Relaxed structures from a DFT study of a free-standing (001) film of 6 cation layers cut from monoclinic (P21/c) ZrO2; with 1 HCl taken up on each face per 27 Å² cell

They can include metastable forms, forms that only their symmetry keeps from distorting, and reference structures, such as a clean host or a free molecule. Many lattices were held, and may come from another functional. Learned potentials proposed many of the starting structures, and made any amorphous part.

A film (2 Cl, 2 H, 24 O and 12 Zr atoms), relaxed in r2SCAN+rVV10:
40
Lattice="5.1297 0 0 0 5.2336 0 0 0 31.4" pbc="T T F"
Cl 3.569 4.158 7.021
H 4.291 1.602 7.142
O 4.303 1.527 8.101
O 1.113 4.499 8.907
Zr 2.891 0.175 9.063
Zr 0.142 2.882 9.405
O 1.824 1.811 9.637
O 3.625 3.942 10.339
O 4.104 1.229 10.63
O 0.761 3.355 11.433
Zr 2.581 2.382 11.61
Zr 4.814 5.015 12.005
O 1.464 0.764 12.228
O 3.24 3.873 12.99
O 3.738 1.347 13.218
O 0.384 4.447 13.998
Zr 2.171 0.202 14.208
Zr 4.406 2.825 14.614
O 1.055 1.822 14.83
O 2.835 3.963 15.606
O 3.335 1.258 15.816
O 5.115 3.399 16.593
Zr 1.764 2.396 16.808
Zr 3.999 5.018 17.214
O 0.656 0.774 17.423
O 2.432 3.876 18.203
O 2.93 1.349 18.43
O 4.704 4.46 19.195
Zr 1.355 0.209 19.415
Zr 3.589 2.842 19.809
O 0.279 1.869 19.989
O 2.066 3.995 20.789
O 2.542 1.283 21.078
O 4.344 3.413 21.785
Zr 0.898 2.343 22.018
Zr 3.276 5.051 22.352
O 5.048 0.73 22.515
O 1.85 3.719 23.316
H 1.845 3.666 24.276
Cl 2.578 1.094 24.379

A film (2 Cl, 2 H, 24 O and 12 Zr atoms), relaxed in r2SCAN+rVV10:
40
Lattice="5.1297 0 0 0 5.2336 0 0 0 31.1" pbc="T T F"
Cl 3.601 4.147 6.983
H 4.32 1.583 7.086
O 4.318 1.523 8.046
O 1.125 4.511 8.836
Zr 2.895 0.193 9.008
Zr 0.143 2.904 9.338
O 1.823 1.826 9.577
O 3.628 3.959 10.282
O 4.102 1.248 10.576
O 0.766 3.382 11.361
Zr 2.579 2.399 11.551
Zr 4.812 5.03 11.948
O 1.456 0.792 12.178
O 3.237 3.889 12.931
O 3.733 1.36 13.168
O 0.391 4.444 13.926
Zr 2.168 0.219 14.153
Zr 4.401 2.843 14.56
O 1.035 1.813 14.796
O 2.828 3.973 15.546
O 3.323 1.271 15.777
O 5.123 3.443 16.521
Zr 1.756 2.411 16.762
Zr 3.978 5.018 17.175
O 0.609 0.834 17.429
O 2.423 3.885 18.143
O 2.91 1.353 18.399
O 4.706 4.416 19.144
Zr 1.324 0.236 19.38
Zr 3.589 2.82 19.785
O 0.208 1.809 20.063
O 2.026 3.953 20.702
O 2.483 1.262 21.048
O 4.286 3.41 21.813
Zr 0.95 2.49 22.078
Zr 3.093 4.991 22.341
O 5.007 0.725 22.682
H 0.472 0.073 23.13
O 1.614 4.002 23.199
Cl 2.433 1.448 24.117

A film (2 Cl, 2 H, 24 O and 12 Zr atoms), relaxed in r2SCAN+rVV10:
40
Lattice="5.1297 0 0 0 5.2336 0 0 0 31.1" pbc="T T F"
Cl 3.606 4.12 6.997
H 4.333 1.549 7.094
O 4.326 1.498 8.055
O 1.129 4.492 8.842
Zr 2.897 0.175 9.017
Zr 0.144 2.886 9.345
O 1.825 1.809 9.585
O 3.631 3.943 10.291
O 4.104 1.232 10.584
O 0.768 3.367 11.37
Zr 2.581 2.384 11.56
Zr 4.814 5.015 11.956
O 1.459 0.777 12.186
O 3.239 3.878 12.941
O 3.735 1.35 13.175
O 0.391 4.438 13.939
Zr 2.17 0.21 14.161
Zr 4.402 2.833 14.57
O 1.041 1.811 14.8
O 2.832 3.969 15.557
O 3.328 1.265 15.781
O 5.12 3.43 16.539
Zr 1.76 2.407 16.769
Zr 3.987 5.023 17.181
O 0.626 0.816 17.421
O 2.425 3.888 18.156
O 2.918 1.36 18.398
O 4.702 4.443 19.163
Zr 1.339 0.226 19.387
Zr 3.579 2.841 19.787
O 0.236 1.844 20.034
O 2.052 3.982 20.732
O 2.506 1.274 21.031
O 4.293 3.412 21.814
Zr 0.896 2.374 22.056
Zr 3.217 5.06 22.315
O 4.994 0.746 22.573
O 1.574 4.003 23.281
H 0.907 4.722 23.35
Cl 2.454 1.451 24.103
